Relaxed structures: P6/mmm YSi2(10-10) on Fm-3m CaS(100)

1 cell of YSi2(10-10) on 1 of CaS(100), with [1-210] along [011]; the film is strained by +1.1% and −1.2% in the plane and +0.6% along its normal. The learned potential PET-MAD placed the film on the substrate, for up to three pairs of terminations. DFT then relaxed up to 6 Å on each side of the interface, with the rest of the substrate held and the rest of the film rigid, and the same atoms of each slab alone.

The interface (7 Ca, 7 S, 8 Si and 4 Y atoms), relaxed in r2SCAN+rVV10:
26
Lattice="4.0193 0 0 0 4.0193 0 0 0 46.08" pbc="T T F"
S 2.013 2.008 6.787
Ca 0.003 4.017 6.868
Ca 2.012 2.009 9.627
S 0.001 4.019 9.662
Ca 0 0 12.484
S 2.01 2.01 12.484
S 0 0 15.326
Ca 2.01 2.01 15.326
Ca 0 0 18.169
S 2.01 2.01 18.169
S 0 0.003 20.988
Ca 2.01 2.013 21.019
Ca 0 0.007 23.775
S 2.011 2.017 23.89
Si 0.005 0.012 26.607
Y 2.014 2.025 26.885
Si 4.002 0.021 28.843
Si 1.99 3.963 30.03
Y 3.994 1.97 31.258
Si 1.981 3.989 32.321
Si 3.989 3.982 33.515
Y 1.979 1.975 34.625
Si 3.99 3.985 35.828
Si 1.982 3.989 37.044
Y 3.989 1.975 38.226
Si 1.975 3.982 39.32

The strained slab of P6/mmm YSi2(10-10) alone (8 Si and 4 Y atoms), relaxed in r2SCAN+rVV10:
12
Lattice="4.0193 0 0 0 4.0193 0 0 0 25.92" pbc="T T F"
Si 3.999 4.009 6.589
Y 1.991 2 7.697
Si 4 4.009 8.848
Si 1.99 4.01 10.075
Y 3.999 2.001 11.277
Si 1.99 4.013 12.363
Si 3.999 4.006 13.557
Y 1.988 2 14.667
Si 3.999 4.01 15.87
Si 1.992 4.013 17.086
Y 3.998 2 18.268
Si 1.985 4.006 19.361
